Relaxed crystal structures

CsHgBr3 (P63/mmc), relaxed in r2SCAN:
{"group": "P6_3/mmc", "cell": {"a": 7.782, "c": 6.874}, "sites": [["Cs", "2c", "1/3", "2/3", 0.25], ["Hg", "2a", 0, 0, 0], ["Br", "6h", 0.8328, 0.6656, 0.25]]}

KYb3N (P63/mmc), relaxed in r2SCAN:
{"group": "P6_3/mmc", "cell": {"a": 8.052, "c": 6.134}, "sites": [["K", "2c", "1/3", "2/3", 0.25], ["N", "2a", 0, 0, 0], ["Yb", "6h", 0.8689, 0.7378, 0.25]]}

NaEu3N (P63/mmc), relaxed in r2SCAN:
{"group": "P6_3/mmc", "cell": {"a": 7.831, "c": 6.286}, "sites": [["Na", "2c", "1/3", "2/3", 0.25], ["N", "2a", 0, 0, 0], ["Eu", "6h", 0.8573, 0.7146, 0.25]]}

RbRuI3 (P63/mmc), relaxed in r2SCAN:
{"group": "P6_3/mmc", "cell": {"a": 7.877, "c": 6.845}, "sites": [["Rb", "2c", "1/3", "2/3", 0.25], ["Ru", "2a", 0, 0, 0], ["I", "6h", 0.8446, 0.6892, 0.25]]}

CsLuBr3 (P63/mmc), relaxed in r2SCAN:
{"group": "P6_3/mmc", "cell": {"a": 8.013, "c": 6.244}, "sites": [["Cs", "2c", "1/3", "2/3", 0.25], ["Lu", "2a", 0, 0, 0], ["Br", "6h", 0.8301, 0.6602, 0.25]]}

RbHfTe3 (P63/mmc), relaxed in r2SCAN:
{"group": "P6_3/mmc", "cell": {"a": 7.839, "c": 6.811}, "sites": [["Rb", "2c", "1/3", "2/3", 0.25], ["Hf", "2a", 0, 0, 0], ["Te", "6h", 0.8293, 0.6586, 0.25]]}

CsHfTe3 (P63/mmc), relaxed in r2SCAN:
{"group": "P6_3/mmc", "cell": {"a": 8.017, "c": 6.808}, "sites": [["Cs", "2c", "1/3", "2/3", 0.25], ["Hf", "2a", 0, 0, 0], ["Te", "6h", 0.8329, 0.6658, 0.25]]}
